Relaxed structures from a DFT study of B on Si's site next to B on Si's site in SiO2 (P3221)

They can include metastable forms, forms that only their symmetry keeps from distorting, and reference structures, such as a clean host or a free molecule. Many lattices were held, and may come from another functional. Learned potentials proposed many of the starting structures, and made any amorphous part.

A supercell with the defect (2 B, 96 O and 46 Si atoms, charge -1, net moment 1 μB), relaxed in HSE06:
144
Lattice="-12.2981 4.2602 0 -2.4596 -12.7805 0 7.3788 4.2602 10.8321" pbc="T T T"
Si -6.055 -10.514 0.012
B -13.521 -6.293 0.046
Si -6.075 -2.012 0.004
Si -1.149 -2 0.005
Si -8.511 2.26 0.001
Si -8.74 -6.306 0.063
O -4.594 -10.279 0.63
O -9.558 -1.73 0.634
O -11.991 2.484 0.643
O -7.053 2.481 0.65
O -12.097 -6.006 0.683
O -2.237 -6.035 0.704
O -4.626 -1.749 0.652
O -7.303 -6.08 0.775
O -2.079 -10.995 1.105
O -9.859 -6.752 1.096
O -4.754 -6.754 1.069
O -12.034 -2.457 1.118
O -7.102 -2.499 1.147
O -2.156 -2.506 1.159
O -9.521 1.765 1.156
O -4.597 1.751 1.173
Si -3.516 -10.763 1.743
B -11.073 -6.522 1.818
Si -6.165 -6.536 1.808
Si -1.169 -6.496 1.815
Si -8.565 -2.27 1.788
Si -3.607 -2.246 1.797
Si -10.964 2.045 1.811
Si -6.056 1.981 1.813
O -11.531 -7.737 2.397
O -9.106 -3.65 2.395
O -4.14 -3.624 2.432
O -6.59 0.598 2.447
O -1.609 0.65 2.428
O -6.576 -7.929 2.503
O -1.647 -7.85 2.526
O -11.477 0.678 2.492
O -11.042 -5.424 2.752
O -3.506 -9.644 2.922
O -6.009 -5.402 2.947
O -1.074 -5.342 2.934
O -3.51 -1.11 2.934
O 1.433 -1.07 2.931
O -8.478 -1.156 2.954
O -5.984 3.081 2.992
Si -10.099 -4.352 3.468
Si -9.915 4.35 3.547
Si -7.516 -8.56 3.648
Si -2.609 -8.518 3.63
Si -5.072 -4.263 3.581
Si -0.121 -4.245 3.615
Si -7.546 -0.013 3.597
Si -2.559 0.027 3.568
O -10.972 -3.189 4.198
O -6.012 -3.125 4.222
O -8.476 1.131 4.237
O -3.513 1.142 4.231
O -8.443 -7.436 4.313
O -3.574 -7.407 4.302
O -1.071 -3.135 4.288
O 1.403 1.126 4.308
O -9.16 -4.971 4.64
O -4.12 -4.876 4.727
O 0.805 -4.93 4.743
O -1.663 -0.619 4.743
O -8.969 3.657 4.687
O -1.7 -9.148 4.802
O -6.628 -0.638 4.767
O -4.124 3.609 4.809
Si -8.568 -6.254 5.396
Si 1.293 -6.336 5.366
Si -3.641 -6.246 5.423
Si -6.099 -2.022 5.394
Si -1.182 -1.995 5.421
Si -3.61 2.219 5.426
Si -8.543 2.269 5.384
Si 1.31 2.261 5.434
O -9.561 -1.838 6.043
O -4.65 -1.766 6.036
O -2.186 -6.014 6.072
O -7.138 -5.911 6.07
O 0.254 -1.742 6.089
O -7.106 2.409 6.102
O -2.16 2.465 6.078
O 2.754 2.549 6.086
O 0.271 -6.794 6.53
O -7.097 -2.553 6.539
O 2.705 -2.464 6.519
O -4.676 -6.645 6.592
O -2.207 -2.483 6.564
O -4.629 1.698 6.561
O 0.315 1.761 6.605
O -7.09 6.049 6.585
Si -1.16 -6.52 7.21
Si -6.126 -6.378 7.247
Si -8.536 -2.287 7.21
Si -3.657 -2.228 7.22
Si 1.277 -2.244 7.222
Si -1.144 1.991 7.236
Si 3.757 2.027 7.232
Si -6.068 1.948 7.251
O 3.235 0.636 7.85
O -1.68 -7.897 7.862
O 3.244 -7.921 7.873
O -4.174 -3.576 7.913
O 0.759 -3.604 7.909
O -1.646 0.616 7.893
O -4.161 5.001 7.874
O -6.513 0.593 7.989
O 3.887 -5.421 8.35
O -3.584 -1.07 8.332
O -5.964 3.143 8.335
O -1.06 -5.406 8.37
O -6.059 -5.263 8.414
O 1.367 -1.124 8.373
O -1.09 3.126 8.381
O 3.83 3.119 8.416
Si 2.314 -8.518 9.045
Si -2.629 0.015 9.025
Si 2.328 -0.01 9.013
Si -5.07 4.3 9.002
Si -0.143 4.255 9.025
Si -5.084 -4.165 9.122
Si -0.176 -4.249 9.061
Si -7.436 -0.121 9.126
O -3.544 1.184 9.645
O 1.381 -7.371 9.677
O -1.154 -3.162 9.729
O 3.89 -3.231 9.73
O 1.403 1.109 9.703
O -6.033 5.4 9.676
O -1.068 5.38 9.691
O -5.897 -3.037 9.884
O 3.287 -0.681 10.115
O -4.093 -4.905 10.156
O 0.772 -4.881 10.206
O -1.73 -0.645 10.178
O 0.803 3.618 10.164
O 5.704 3.643 10.206
O -4.125 3.678 10.154
O -6.568 -0.791 10.282
Si 3.734 -2.061 10.817
Si -3.629 2.293 10.808
